Relaxed point defects in InCdNaI3Br (Pnma)

Each is one defect in a periodic cell, named by the atoms that it adds and removes. Nearby atoms may have rearranged, and its site needn't be the most stable one. Unless it was free, the lattice is the bulk crystal's, which may come from another functional.

One Br vacancy (Br11Cd12I36In12Na12, charge +1), relaxed in r2SCAN:
83
Lattice="0 -13.1423 0 -13.6616 0 0 0 0 -16.4731" pbc="T T T"
I -5.089 -12.05 -16.023
I -5.079 -7.667 -16.044
I -5.09 -3.3 -16.04
Br -1.074 -12.049 -15.125
Br -1.06 -7.702 -15.128
Br -1.06 -3.251 -15.129
Na -12.729 -9.881 -14.989
Na -12.768 -5.479 -14.959
Na -12.73 -1.072 -14.991
Cd -7.859 -12.057 -14.804
Cd -7.837 -7.681 -14.805
Cd -7.848 -3.288 -14.81
I -10.634 -12.052 -13.809
I -10.612 -7.679 -13.781
In -2.945 -5.477 -13.752
I -10.619 -3.28 -13.788
In -2.986 -9.87 -13.724
In -2.983 -1.084 -13.718
I -7.002 -5.482 -12.972
I -7.046 -9.895 -12.91
I -7.048 -1.08 -12.915
I -0.152 -9.886 -11.717
I -0.099 -5.475 -11.745
I -0.152 -1.072 -11.717
In -10.096 -9.686 -11.258
In -10.089 -1.271 -11.262
I -3.687 -7.593 -10.995
I -3.698 -3.366 -10.99
I -3.854 -12.047 -10.878
In -9.762 -5.479 -10.945
Cd -1.092 -12.048 -9.863
Cd -0.985 -7.648 -9.893
Cd -0.993 -3.306 -9.89
Na -5.647 -9.598 -9.761
Na -5.877 -5.48 -9.755
Na -5.65 -1.352 -9.759
Br -7.882 -7.671 -9.626
Br -7.88 -3.286 -9.623
I -11.908 -12.051 -8.632
I -11.91 -7.684 -8.638
I -11.914 -3.272 -8.641
I -1.724 -9.851 -7.857
I -1.729 -1.104 -7.855
I -1.69 -5.481 -7.841
Br -5.871 -9.948 -6.945
Br -5.765 -5.478 -6.864
Br -5.872 -1.006 -6.944
Na -7.79 -7.669 -6.727
Na -7.789 -3.287 -6.727
Cd -12.616 -9.878 -6.588
Cd -12.606 -5.478 -6.573
Cd -12.619 -1.082 -6.589
Na -7.781 -12.053 -6.274
I -9.88 -5.478 -5.572
In -3.847 -12.045 -5.457
I -9.901 -9.837 -5.526
I -9.904 -1.127 -5.525
In -3.877 -7.67 -5.418
In -3.876 -3.277 -5.413
I -13.513 -12.05 -4.762
I -13.502 -7.675 -4.772
I -13.511 -3.286 -4.774
I -6.667 -7.69 -3.472
I -6.676 -3.27 -3.468
I -6.625 -12.05 -3.383
In -10.713 -12.048 -2.76
In -10.69 -7.657 -2.79
In -10.691 -3.301 -2.787
I -3.053 -9.853 -2.683
I -3.084 -5.474 -2.745
I -3.053 -1.098 -2.682
Cd -5.797 -5.482 -1.661
Cd -5.744 -9.83 -1.587
Na -0.958 -7.669 -1.557
Na -0.954 -3.28 -1.558
Cd -5.746 -1.13 -1.583
Na -0.964 -12.047 -1.547
Br -12.606 -9.861 -1.392
Br -12.633 -5.479 -1.369
Br -12.604 -1.091 -1.393
I -8.516 -9.854 -0.353
I -8.541 -5.483 -0.385
I -8.527 -1.111 -0.357

One I vacancy (Br12Cd12I35In12Na12, charge +1), relaxed in r2SCAN:
83
Lattice="0 -13.1423 0 -13.6616 0 0 0 0 -16.4731" pbc="T T T"
I -5.125 -12.039 -16.198
I -5.045 -7.564 -15.932
I -5.044 -3.393 -15.933
Br -1.073 -12.047 -15.098
Br -1.057 -7.673 -15.101
Br -1.055 -3.277 -15.102
Na -12.728 -9.862 -14.959
Na -12.717 -5.475 -14.964
Na -12.724 -1.088 -14.96
Cd -7.892 -12.048 -14.859
Cd -7.914 -7.65 -14.786
Cd -7.905 -3.304 -14.782
I -10.606 -12.044 -13.859
I -10.629 -7.676 -13.819
I -10.623 -3.275 -13.83
In -2.952 -9.859 -13.641
In -2.902 -5.476 -13.598
In -2.951 -1.093 -13.636
I -6.991 -9.866 -13.038
I -6.99 -1.089 -13.037
I -7.026 -5.476 -12.943
I -0.167 -9.854 -11.707
I -0.133 -5.478 -11.718
I -0.165 -1.1 -11.711
In -9.813 -9.856 -11.057
In -9.806 -1.103 -11.058
In -9.811 -5.476 -11.009
I -3.782 -12.046 -10.879
I -3.771 -7.67 -10.899
I -3.771 -3.281 -10.896
Cd -1.048 -12.049 -9.894
Cd -1.044 -7.642 -9.898
Cd -1.04 -3.312 -9.898
Br -7.88 -12.049 -9.684
Na -5.867 -9.855 -9.73
Na -5.88 -5.477 -9.749
Na -5.868 -1.096 -9.728
Br -7.886 -7.688 -9.613
Br -7.883 -3.265 -9.612
I -11.952 -12.045 -8.629
I -11.953 -7.677 -8.629
I -11.952 -3.276 -8.627
I -1.727 -9.843 -7.838
I -1.711 -5.479 -7.835
I -1.727 -1.113 -7.838
Br -5.804 -5.477 -6.853
Na -7.867 -12.045 -6.832
Br -5.799 -9.926 -6.805
Br -5.799 -1.025 -6.806
Na -7.802 -7.679 -6.732
Na -7.802 -3.278 -6.732
Cd -12.596 -9.851 -6.588
Cd -12.616 -5.479 -6.586
Cd -12.593 -1.101 -6.591
In -3.611 -12.045 -5.776
I -9.894 -5.476 -5.554
I -9.873 -9.869 -5.545
In -3.866 -7.658 -5.472
In -3.869 -3.289 -5.483
I -9.869 -1.082 -5.548
I -13.523 -12.049 -4.756
I -13.506 -7.678 -4.752
I -13.504 -3.278 -4.755
I -6.652 -7.695 -3.462
I -6.657 -3.25 -3.46
In -10.815 -12.046 -2.757
I -3.165 -9.907 -2.783
In -10.706 -7.656 -2.813
In -10.7 -3.293 -2.817
I -3.164 -1.044 -2.779
I -3.062 -5.475 -2.682
Cd -5.786 -5.474 -1.677
Na -1.01 -12.047 -1.512
Na -0.969 -7.668 -1.525
Na -0.967 -3.282 -1.525
Br -12.646 -9.869 -1.379
Cd -5.642 -9.581 -1.392
Br -12.617 -5.475 -1.385
Cd -5.641 -1.363 -1.388
Br -12.644 -1.081 -1.38
I -8.46 -9.862 -0.486
I -8.46 -1.089 -0.491
I -8.521 -5.471 -0.388

One I vacancy (Br12Cd12I35In12Na12, charge -1), relaxed in r2SCAN:
83
Lattice="0 -13.1423 0 -13.6616 0 0 0 0 -16.4731" pbc="T T T"
I -5.054 -7.638 -15.97
I -5.061 -3.326 -15.98
I -4.969 -12.055 -15.847
Br -1.053 -7.661 -15.151
Br -1.048 -3.288 -15.15
Br -1.059 -12.052 -15.044
Na -12.751 -5.478 -14.965
Cd -7.732 -12.054 -14.857
Na -12.735 -9.858 -14.902
Cd -7.784 -7.706 -14.859
Cd -7.785 -3.254 -14.868
Na -12.725 -1.096 -14.901
I -10.552 -7.663 -13.885
I -10.55 -3.297 -13.882
I -10.523 -12.047 -13.776
In -3.149 -9.888 -13.793
In -3.124 -5.477 -13.777
In -3.147 -1.077 -13.784
I -6.999 -9.834 -12.915
I -7.047 -5.479 -12.949
I -7.005 -1.132 -12.915
I -0.143 -9.841 -11.685
I -0.13 -5.478 -11.706
I -0.149 -1.113 -11.685
In -9.797 -9.845 -11.083
In -9.796 -1.121 -11.086
In -9.771 -5.485 -11.045
I -3.789 -12.042 -10.919
I -3.796 -7.66 -10.858
I -3.796 -3.293 -10.842
Cd -1.057 -12.047 -9.927
Cd -1.063 -7.634 -9.914
Cd -1.057 -3.319 -9.91
Na -5.875 -9.846 -9.694
Na -5.876 -5.477 -9.688
Na -5.873 -1.105 -9.701
Br -7.898 -12.05 -9.63
Br -7.888 -7.659 -9.511
Br -7.891 -3.291 -9.512
I -11.935 -12.043 -8.63
I -11.937 -7.66 -8.603
I -11.941 -3.283 -8.613
I -1.71 -9.856 -7.843
I -1.707 -5.477 -7.807
I -1.71 -1.083 -7.836
Na -7.819 -12.041 -6.776
Br -5.781 -9.94 -6.777
Br -5.779 -5.475 -6.78
Br -5.769 -0.993 -6.782
Cd -12.589 -9.852 -6.601
Na -7.738 -7.675 -6.604
Cd -12.612 -5.475 -6.563
Na -7.724 -3.257 -6.608
Cd -12.585 -1.091 -6.599
In -3.466 -12.046 -5.474
I -9.862 -9.875 -5.522
I -9.893 -5.468 -5.462
I -9.858 -1.067 -5.525
In -3.893 -7.735 -5.362
In -3.887 -3.209 -5.37
I -13.482 -12.041 -4.751
I -13.484 -7.684 -4.727
I -13.478 -3.262 -4.732
I -6.621 -7.834 -3.423
I -6.638 -3.109 -3.437
In -10.657 -7.687 -2.761
In -10.651 -3.261 -2.754
I -3.123 -9.912 -2.724
I -3.094 -5.471 -2.701
I -3.12 -1.036 -2.737
In -10.762 -12.046 -2.623
Cd -6.116 -10.682 -2.483
Cd -6.134 -0.282 -2.512
Na -0.98 -7.7 -1.551
Na -1.078 -12.047 -1.463
Cd -5.705 -5.489 -1.467
Na -0.979 -3.251 -1.548
Br -12.601 -5.475 -1.4
Br -12.638 -9.903 -1.337
Br -12.639 -1.046 -1.339
I -8.485 -5.477 -0.462
I -8.444 -9.906 -0.412
I -8.463 -1.047 -0.409

One Na vacancy (Br12Cd12I36In12Na11, charge -1), relaxed in r2SCAN:
83
Lattice="0 -13.1423 0 -13.6616 0 0 0 0 -16.4731" pbc="T T T"
I -5.117 -7.688 -16.058
I -5.121 -3.272 -16.058
I -5.108 -12.049 -16.046
Br -1.055 -12.047 -15.114
Br -1.071 -7.672 -15.083
Br -1.068 -3.277 -15.083
Na -12.706 -9.855 -14.965
Na -12.71 -5.477 -14.96
Na -12.704 -1.096 -14.965
Cd -7.881 -12.05 -14.83
Cd -7.89 -7.668 -14.843
Cd -7.889 -3.287 -14.84
I -10.611 -12.048 -13.806
I -10.619 -7.659 -13.823
I -10.621 -3.296 -13.821
In -2.986 -9.859 -13.671
In -2.989 -5.476 -13.688
In -2.982 -1.09 -13.68
I -7.006 -9.845 -13.008
I -7.011 -5.483 -12.983
I -7.007 -1.111 -13.004
I -0.171 -9.856 -11.725
I -0.176 -5.474 -11.729
I -0.174 -1.095 -11.728
In -9.768 -9.913 -10.995
In -9.805 -5.48 -11.042
In -9.77 -1.048 -10.996
I -3.764 -12.048 -10.88
I -3.78 -7.679 -10.921
I -3.78 -3.275 -10.923
Cd -1.02 -12.047 -9.864
Cd -1.05 -7.669 -9.882
Cd -1.051 -3.28 -9.886
Na -5.881 -5.476 -9.751
Br -7.902 -12.05 -9.746
Na -5.905 -9.89 -9.702
Na -5.906 -1.07 -9.711
Br -7.886 -7.67 -9.609
Br -7.89 -3.286 -9.608
I -11.924 -12.045 -8.632
I -11.945 -7.647 -8.642
I -11.946 -3.301 -8.645
I -1.725 -5.473 -7.864
I -1.69 -9.849 -7.829
I -1.696 -1.106 -7.832
Br -5.648 -9.7 -6.858
Br -5.814 -5.473 -6.871
Br -5.649 -1.244 -6.866
Na -7.796 -7.721 -6.709
Na -7.794 -3.225 -6.708
Cd -12.594 -9.843 -6.558
Cd -12.606 -5.473 -6.593
Cd -12.594 -1.103 -6.558
I -9.879 -5.475 -5.579
In -4.05 -12.044 -5.523
I -9.918 -9.849 -5.488
In -3.855 -7.635 -5.48
In -3.851 -3.307 -5.49
I -9.914 -1.101 -5.487
I -13.521 -12.042 -4.747
I -13.521 -7.63 -4.748
I -13.521 -3.319 -4.748
I -6.677 -12.047 -3.494
I -6.648 -7.655 -3.466
I -6.65 -3.289 -3.463
In -10.642 -12.044 -2.89
In -10.693 -7.683 -2.85
In -10.69 -3.264 -2.841
I -3.05 -9.854 -2.668
I -3.053 -1.092 -2.666
I -3.031 -5.474 -2.572
Cd -5.775 -9.886 -1.671
Cd -5.771 -1.066 -1.667
Cd -5.762 -5.476 -1.634
Na -0.944 -12.043 -1.55
Na -0.955 -7.665 -1.509
Na -0.953 -3.281 -1.508
Br -12.614 -9.841 -1.376
Br -12.63 -5.475 -1.351
Br -12.611 -1.104 -1.375
I -8.548 -9.856 -0.404
I -8.541 -5.477 -0.403
I -8.543 -1.093 -0.404

One Cd vacancy (Br12Cd11I36In12Na12, charge -2), relaxed in r2SCAN:
83
Lattice="0 -13.1423 0 -13.6616 0 0 0 0 -16.4731" pbc="T T T"
I -5.079 -12.047 -16.132
I -5.063 -7.65 -16.086
I -5.07 -3.303 -16.087
Br -1.113 -12.047 -15.093
Br -1.072 -7.686 -15.1
Br -1.076 -3.27 -15.098
Na -12.697 -9.923 -14.894
Na -12.745 -5.478 -14.946
Na -12.7 -1.028 -14.891
Cd -7.869 -7.783 -14.794
Cd -7.874 -3.169 -14.806
I -10.646 -3.298 -13.859
I -10.644 -7.655 -13.839
I -10.676 -12.048 -13.711
In -3.118 -9.887 -13.72
In -2.987 -5.476 -13.703
In -3.126 -1.066 -13.719
I -6.974 -9.824 -12.966
I -7.029 -5.475 -13.029
I -6.982 -1.133 -12.968
I -0.217 -9.847 -11.698
I -0.181 -5.477 -11.718
I -0.216 -1.108 -11.701
In -9.77 -9.951 -11.317
In -9.773 -1.009 -11.322
In -9.743 -5.48 -11.003
I -3.805 -12.046 -10.911
I -3.778 -7.652 -10.907
I -3.777 -3.303 -10.907
Cd -1.072 -12.05 -9.885
Na -5.997 -9.804 -9.855
Cd -1.061 -7.671 -9.874
Cd -1.06 -3.282 -9.873
Na -5.994 -1.153 -9.854
Na -5.892 -5.478 -9.755
Br -7.897 -12.053 -9.609
Br -7.911 -7.576 -9.536
Br -7.909 -3.378 -9.536
I -11.953 -12.047 -8.632
I -11.957 -7.672 -8.634
I -11.958 -3.283 -8.629
I -1.729 -9.871 -7.813
I -1.723 -5.475 -7.832
I -1.728 -1.087 -7.812
Br -5.767 -9.848 -6.916
Br -5.72 -5.48 -6.858
Br -5.767 -1.107 -6.915
Na -7.765 -12.049 -6.727
Na -7.757 -7.65 -6.678
Na -7.755 -3.306 -6.681
Cd -12.604 -9.862 -6.572
Cd -12.594 -5.478 -6.581
Cd -12.6 -1.093 -6.572
I -9.859 -5.477 -5.564
I -9.874 -9.858 -5.532
I -9.872 -1.099 -5.526
In -3.889 -12.052 -5.422
In -3.836 -7.677 -5.44
In -3.83 -3.28 -5.437
I -13.49 -7.666 -4.751
I -13.49 -3.288 -4.75
I -13.47 -12.05 -4.726
I -6.664 -12.044 -3.527
I -6.593 -7.665 -3.52
I -6.598 -3.288 -3.52
In -10.611 -12.049 -2.655
I -3.068 -9.842 -2.719
In -10.557 -7.682 -2.682
I -3.018 -5.479 -2.694
In -10.552 -3.274 -2.673
I -3.069 -1.116 -2.716
Cd -5.812 -9.912 -1.557
Cd -5.78 -5.476 -1.648
Cd -5.816 -1.036 -1.56
Na -1.015 -12.048 -1.509
Na -0.931 -7.682 -1.521
Na -0.931 -3.278 -1.516
Br -12.599 -9.874 -1.341
Br -12.606 -5.479 -1.337
Br -12.6 -1.081 -1.34
I -8.551 -9.756 -0.479
I -8.553 -1.192 -0.483
I -8.523 -5.472 -0.405

One Cd vacancy (Br12Cd11I36In12Na12, charge -1, atomic moments summing to 0.7 μB), relaxed in r2SCAN:
83
Lattice="0 -13.1423 0 -13.6616 0 0 0 0 -16.4731" pbc="T T T"
I -5.006 -12.044 -16.128
I -5.013 -7.623 -16.104
I -5.061 -3.307 -16.093
Br -1.033 -7.698 -15.082
Br -1.112 -3.282 -15.091
Br -1.029 -12.029 -15.046
Na -12.682 -9.884 -14.866
Cd -7.817 -7.679 -14.929
Na -12.783 -5.459 -14.907
Na -12.776 -1.102 -14.861
Cd -7.845 -3.152 -14.835
I -10.652 -3.287 -13.834
In -2.97 -9.888 -13.714
I -10.536 -7.729 -13.652
In -3.013 -5.47 -13.689
In -3.175 -1.074 -13.695
I -10.589 -11.931 -13.426
I -6.791 -9.822 -13.054
I -7.045 -5.482 -13.032
I -7.003 -1.132 -12.942
I -0.25 -9.84 -11.679
I -0.183 -5.482 -11.707
I -0.224 -1.101 -11.704
In -9.274 -9.977 -11.558
In -9.8 -1.169 -11.209
In -9.868 -5.425 -11.026
I -3.818 -12.074 -10.899
I -3.791 -7.644 -10.892
I -3.78 -3.312 -10.931
Cd -1.063 -3.28 -9.856
Na -5.975 -1.179 -9.892
Cd -1.073 -12.055 -9.846
Na -5.81 -9.824 -9.781
Cd -1.069 -7.661 -9.824
Na -5.933 -5.519 -9.843
Br -7.99 -11.875 -9.748
Br -8.026 -7.81 -9.714
Br -7.918 -3.402 -9.549
I -11.963 -12.042 -8.62
I -11.966 -7.679 -8.622
I -11.964 -3.286 -8.62
I -1.765 -9.872 -7.791
I -1.742 -5.466 -7.81
I -1.752 -1.097 -7.8
Br -5.8 -5.545 -6.953
Br -5.85 -1.05 -6.991
Br -5.819 -9.85 -6.912
Na -7.824 -12.019 -6.735
Na -7.829 -7.681 -6.736
Na -7.765 -3.31 -6.677
Cd -12.626 -9.868 -6.559
Cd -12.611 -5.482 -6.562
Cd -12.617 -1.082 -6.557
I -9.879 -5.482 -5.556
I -9.893 -9.855 -5.512
In -3.863 -7.669 -5.458
I -9.886 -1.094 -5.527
In -3.904 -12.057 -5.427
In -3.866 -3.28 -5.448
I -13.492 -12.049 -4.706
I -13.501 -7.668 -4.733
I -13.503 -3.283 -4.738
I -6.684 -12.036 -3.528
I -6.623 -7.665 -3.514
I -6.634 -3.275 -3.525
I -3.084 -1.123 -2.755
In -10.635 -12.047 -2.668
I -3.056 -9.839 -2.735
In -10.588 -7.678 -2.696
I -3.019 -5.459 -2.741
In -10.584 -3.247 -2.677
Cd -5.767 -5.468 -1.692
Cd -5.79 -9.916 -1.574
Cd -5.814 -1.014 -1.566
Na -1.016 -12.047 -1.485
Na -0.919 -7.681 -1.525
Na -0.929 -3.278 -1.519
Br -12.585 -9.874 -1.303
Br -12.6 -5.479 -1.301
Br -12.606 -1.08 -1.292
I -8.561 -1.168 -0.468
I -8.531 -9.748 -0.437
I -8.542 -5.447 -0.413

One In vacancy (Br12Cd12I36In11Na12, charge -1), relaxed in r2SCAN:
83
Lattice="0 -13.1423 0 -13.6616 0 0 0 0 -16.4731" pbc="T T T"
I -5.126 -12.049 -16.051
I -5.127 -7.669 -16.042
I -5.129 -3.291 -16.043
Br -1.058 -12.048 -15.123
Br -1.055 -7.659 -15.092
Br -1.054 -3.293 -15.095
Na -12.71 -9.856 -14.965
Na -12.703 -5.477 -14.96
Na -12.709 -1.096 -14.964
Cd -7.884 -12.046 -14.836
Cd -7.889 -7.666 -14.835
Cd -7.888 -3.286 -14.827
I -10.615 -12.044 -13.801
I -10.62 -7.67 -13.794
I -10.623 -3.283 -13.794
In -2.983 -9.858 -13.694
In -2.995 -5.476 -13.691
In -2.981 -1.092 -13.695
I -7.014 -9.857 -12.97
I -7.028 -5.479 -12.989
I -7.021 -1.095 -12.967
I -0.164 -9.855 -11.742
I -0.183 -5.477 -11.722
I -0.168 -1.099 -11.74
In -9.8 -9.869 -11.013
In -9.838 -5.478 -11.034
In -9.802 -1.086 -11.014
I -3.774 -12.049 -10.938
I -3.78 -7.666 -10.933
I -3.775 -3.289 -10.932
Cd -1.048 -12.047 -9.882
Cd -1.052 -7.683 -9.866
Cd -1.052 -3.274 -9.87
Na -5.893 -1.116 -9.751
Na -5.888 -9.842 -9.744
Br -7.92 -7.636 -9.655
Na -5.876 -5.475 -9.749
Br -7.925 -3.318 -9.655
Br -7.885 -12.046 -9.56
I -11.922 -12.047 -8.666
I -11.917 -7.66 -8.654
I -11.924 -3.289 -8.655
I -1.707 -9.867 -7.838
I -1.714 -5.477 -7.841
I -1.705 -1.091 -7.842
Br -5.803 -9.715 -6.911
Br -5.777 -5.473 -6.876
Br -5.804 -1.23 -6.915
Na -7.788 -7.636 -6.745
Na -7.791 -3.309 -6.747
Na -7.517 -12.045 -6.619
Cd -12.596 -9.865 -6.594
Cd -12.61 -5.477 -6.603
Cd -12.594 -1.089 -6.596
I -9.859 -9.865 -5.57
I -9.883 -5.474 -5.561
I -9.859 -1.084 -5.567
In -3.914 -7.808 -5.469
In -3.912 -3.134 -5.473
I -13.469 -12.05 -4.765
I -13.473 -7.666 -4.76
I -13.473 -3.285 -4.764
I -6.672 -7.664 -3.455
I -6.676 -3.285 -3.459
I -6.729 -12.048 -3.415
In -10.629 -12.047 -2.845
In -10.697 -7.686 -2.791
In -10.694 -3.27 -2.794
I -3.043 -9.865 -2.613
I -3.041 -5.48 -2.642
I -3.042 -1.104 -2.605
Cd -5.76 -9.883 -1.686
Cd -5.76 -1.069 -1.682
Na -0.968 -12.052 -1.566
Cd -5.75 -5.476 -1.639
Na -0.99 -7.669 -1.513
Na -0.979 -3.287 -1.516
Br -12.604 -9.846 -1.376
Br -12.602 -5.479 -1.371
Br -12.598 -1.108 -1.376
I -8.553 -9.841 -0.379
I -8.55 -5.473 -0.395
I -8.553 -1.114 -0.377

One interstitial Br atom (Br13Cd12I36In12Na12, charge +1), loosely relaxed in r2SCAN:
85
Lattice="0 -13.1423 0 -13.6616 0 0 0 0 -16.4731" pbc="T T T"
I -5.036 -12.108 -16.155
I -5.055 -3.295 -16.154
I -4.967 -7.717 -16.1
Br -0.921 -3.371 -15.268
Br -1.007 -12.084 -15.126
Na -12.619 -1.12 -15.075
Cd -7.833 -3.373 -14.926
Br -1.02 -7.626 -14.843
Na -12.648 -5.535 -14.785
Cd -7.803 -12.043 -14.728
Na -12.702 -9.894 -14.669
Cd -7.882 -7.711 -14.743
I -10.557 -3.335 -13.889
I -10.565 -12.101 -13.766
In -2.91 -1.169 -13.804
I -10.587 -7.707 -13.714
In -2.969 -5.419 -13.669
In -3.072 -9.913 -13.608
I -6.917 -1.167 -13.081
I -6.869 -9.854 -12.954
I -6.917 -5.499 -13.049
I -0.198 -1.175 -11.857
I -0.172 -9.891 -11.714
I -0.176 -5.451 -11.724
In -9.728 -1.164 -11.206
In -9.74 -5.482 -11.077
I -3.799 -12.111 -11.002
I -3.781 -7.675 -10.976
I -3.779 -3.29 -10.92
In -9.711 -9.885 -10.584
Cd -1.099 -12.135 -10.003
Cd -1.088 -7.668 -9.932
Cd -1.046 -3.263 -9.915
Na -5.84 -9.881 -9.797
Na -5.819 -5.466 -9.791
Na -5.852 -1.178 -9.828
Br -7.768 -12.15 -9.746
Br -7.797 -7.617 -9.677
Br -7.839 -3.332 -9.661
I -11.935 -12.306 -8.949
I -11.998 -7.568 -8.698
I -11.9 -3.235 -8.724
I -1.619 -9.91 -7.898
I -1.736 -5.438 -7.849
I -1.709 -1.098 -7.837
Cd -12.34 -10.051 -7.097
Br -9.62 -9.983 -7.062
Br -5.701 -9.853 -6.925
Br -5.785 -5.512 -6.902
Br -5.738 -1.145 -6.929
Na -7.688 -12.089 -6.847
Na -7.814 -7.701 -6.768
Na -7.762 -3.313 -6.795
Cd -12.604 -5.299 -6.725
Cd -12.581 -1.067 -6.644
In -3.842 -12.061 -5.6
In -3.863 -7.677 -5.585
I -9.923 -5.449 -5.648
In -3.853 -3.324 -5.571
I -9.822 -1.071 -5.597
I -13.14 -11.808 -4.92
I -0.143 -7.602 -4.904
I -13.438 -3.228 -4.776
I -6.745 -12.019 -3.553
I -9.935 -8.878 -3.597
I -6.414 -7.648 -3.524
I -6.691 -3.315 -3.542
In -10.334 -3.316 -3.068
I -3.122 -1.126 -2.853
I -3.075 -9.994 -2.833
In -10.454 -12.276 -2.738
In -12.174 -7.874 -2.714
I -2.957 -5.434 -2.701
Cd -5.777 -9.902 -1.657
Cd -5.707 -5.463 -1.651
Cd -5.828 -1.092 -1.722
Na -0.986 -3.18 -1.633
Na -1.16 -12.216 -1.519
Br -12.642 -1.034 -1.5
Br -12.46 -5.716 -1.376
Br -13.104 -9.706 -1.153
Na -2.004 -7.795 -0.958
I -8.461 -5.605 -0.442
I -8.536 -1.145 -0.437
I -8.44 -9.93 -0.234

One interstitial Br atom (Br13Cd12I36In12Na12, charge -1), loosely relaxed in r2SCAN:
85
Lattice="0 -13.1423 0 -13.6616 0 0 0 0 -16.4731" pbc="T T T"
I -5.115 -3.294 -16.152
I -5.139 -12.009 -16.098
I -5.134 -7.704 -16.098
Br -0.857 -11.915 -15.214
Br -0.875 -7.798 -15.218
Br -0.995 -3.297 -15.216
Na -12.485 -9.849 -15.055
Na -12.671 -5.498 -14.998
Na -12.657 -1.092 -15.01
Cd -7.914 -12.041 -14.817
Cd -7.91 -7.67 -14.817
Cd -7.895 -3.284 -14.822
In -2.964 -0.999 -14.232
In -2.998 -5.679 -14.103
I -10.643 -3.292 -13.779
I -10.63 -12.068 -13.738
In -2.806 -9.888 -13.741
I -10.627 -7.643 -13.737
I -7.009 -9.856 -12.983
I -7.049 -5.492 -12.994
I -7.054 -1.079 -12.996
Br -3.917 -3.278 -12.621
I -0.201 -9.86 -11.654
I -0.258 -5.5 -11.702
I -0.254 -1.067 -11.702
In -9.846 -9.862 -10.99
I -3.792 -12.099 -10.909
I -3.789 -7.61 -10.909
In -9.846 -5.44 -10.931
Cd -1.824 -3.282 -10.892
In -9.859 -1.139 -10.937
Cd -1.109 -12.045 -9.756
Na -5.853 -9.859 -9.803
Cd -1.097 -7.679 -9.762
Na -5.93 -5.547 -9.712
Na -5.928 -1.022 -9.728
Br -7.913 -12.04 -9.613
Br -7.908 -7.673 -9.61
Br -7.902 -3.286 -9.6
I -3.925 -3.283 -9.065
I -11.864 -11.997 -8.675
I -11.86 -7.716 -8.679
I -11.944 -3.282 -8.635
I -1.69 -9.857 -7.74
I -1.578 -5.751 -7.571
I -1.584 -0.821 -7.558
Br -5.733 -9.856 -6.926
Na -7.755 -11.989 -6.726
Na -7.753 -7.721 -6.723
Br -5.811 -5.578 -6.741
Na -7.737 -3.283 -6.696
Br -5.812 -0.99 -6.749
Cd -12.521 -9.855 -6.588
Cd -12.496 -5.433 -6.643
Cd -12.493 -1.135 -6.64
In -3.701 -3.28 -5.729
I -9.775 -9.853 -5.56
I -9.805 -5.487 -5.57
I -9.802 -1.078 -5.561
In -3.789 -12.026 -5.424
In -3.781 -7.68 -5.427
I -13.283 -12.005 -4.688
I -13.286 -7.703 -4.689
I -13.415 -3.286 -4.72
I -6.664 -12.019 -3.466
I -6.659 -7.701 -3.465
I -6.666 -3.286 -3.503
In -10.561 -12.038 -2.802
In -10.565 -7.66 -2.802
In -10.625 -3.284 -2.832
I -2.999 -5.505 -2.674
I -2.999 -1.065 -2.657
I -2.978 -9.857 -2.618
Cd -5.746 -9.862 -1.655
Cd -5.756 -5.474 -1.725
Cd -5.759 -1.105 -1.721
Na -0.823 -12.017 -1.617
Na -0.832 -7.69 -1.623
Na -0.858 -3.286 -1.624
Br -12.448 -9.85 -1.435
Br -12.521 -5.482 -1.397
Br -12.521 -1.089 -1.403
I -8.586 -9.854 -0.362
I -8.543 -5.469 -0.393
I -8.545 -1.101 -0.395

One interstitial I atom (Br12Cd12I37In12Na12, charge +1), loosely relaxed in r2SCAN:
85
Lattice="0 -13.1423 0 -13.6616 0 0 0 0 -16.4731" pbc="T T T"
I -5.013 -7.59 -16.152
I -5.068 -12.073 -16.143
I -5.052 -3.29 -16.08
Br -1.107 -3.336 -15.155
Br -1.134 -12.056 -15.121
Br -1.13 -7.62 -15.092
Na -12.764 -5.467 -15.02
Na -12.875 -1.161 -14.966
I -10.694 -12.08 -14.914
Cd -7.788 -11.91 -14.9
Na -12.855 -9.773 -14.864
Cd -7.821 -7.624 -14.902
Cd -7.877 -3.243 -14.898
I -10.624 -7.542 -14.102
In -3.224 -9.849 -13.788
In -3.047 -5.478 -13.776
I -10.633 -3.248 -13.823
In -3.042 -1.094 -13.789
I -6.853 -9.781 -13.151
I -7.032 -5.424 -13.029
I -7.147 -0.984 -13.045
I -0.535 -9.894 -11.764
I -0.172 -5.516 -11.769
I -0.172 -1.079 -11.758
I -10.373 -10.701 -11.647
In -10.089 -5.558 -11.427
I -3.965 -12.134 -10.989
I -3.709 -3.289 -10.968
In -9.911 -1.049 -11.038
I -3.996 -7.631 -10.94
Cd -1.25 -7.674 -10.024
Cd -1.262 -12.139 -9.949
Na -5.898 -5.284 -9.903
Cd -0.985 -3.306 -9.918
Na -5.837 -1.235 -9.76
Na -5.774 -9.934 -9.688
Br -7.952 -3.22 -9.706
Br -8.016 -8.007 -9.461
Br -7.876 -12.031 -9.182
In -9.737 -10.005 -9.11
I -11.999 -7.883 -8.762
I -11.923 -3.329 -8.668
I -12.109 -12.171 -8.551
I -1.911 -9.919 -7.909
I -1.619 -5.589 -7.904
I -1.723 -1.153 -7.857
Br -5.724 -5.457 -7.063
Br -5.663 -1.216 -6.897
Br -5.699 -9.866 -6.805
Na -7.795 -3.299 -6.82
Cd -12.941 -9.931 -6.604
Na -7.576 -7.586 -6.598
Cd -12.551 -5.463 -6.612
Cd -12.594 -1.141 -6.472
Na -7.521 -12.236 -6.378
I -9.757 -9.932 -6.287
I -9.844 -5.536 -5.628
In -3.786 -3.359 -5.553
In -3.786 -7.657 -5.502
I -9.848 -1.145 -5.509
In -3.702 -12.101 -5.427
I -13.417 -7.698 -4.814
I -13.496 -3.344 -4.769
I -13.446 -12.048 -4.681
I -6.555 -7.622 -3.575
I -6.547 -3.333 -3.615
I -6.553 -12.052 -3.472
In -10.554 -3.265 -2.871
I -2.959 -9.857 -2.778
I -2.97 -5.477 -2.723
I -2.957 -1.13 -2.744
In -10.721 -7.639 -2.62
In -10.639 -12.07 -2.017
Cd -5.635 -9.8 -1.715
Cd -5.708 -5.441 -1.706
Cd -5.665 -1.172 -1.729
Na -0.948 -3.341 -1.565
Na -0.957 -12.051 -1.51
Na -1.019 -7.643 -1.487
Br -12.578 -5.549 -1.427
Br -12.633 -1.165 -1.389
Br -12.667 -9.769 -1.304
I -8.376 -9.717 -0.576
I -8.416 -1.245 -0.597
I -8.478 -5.443 -0.489
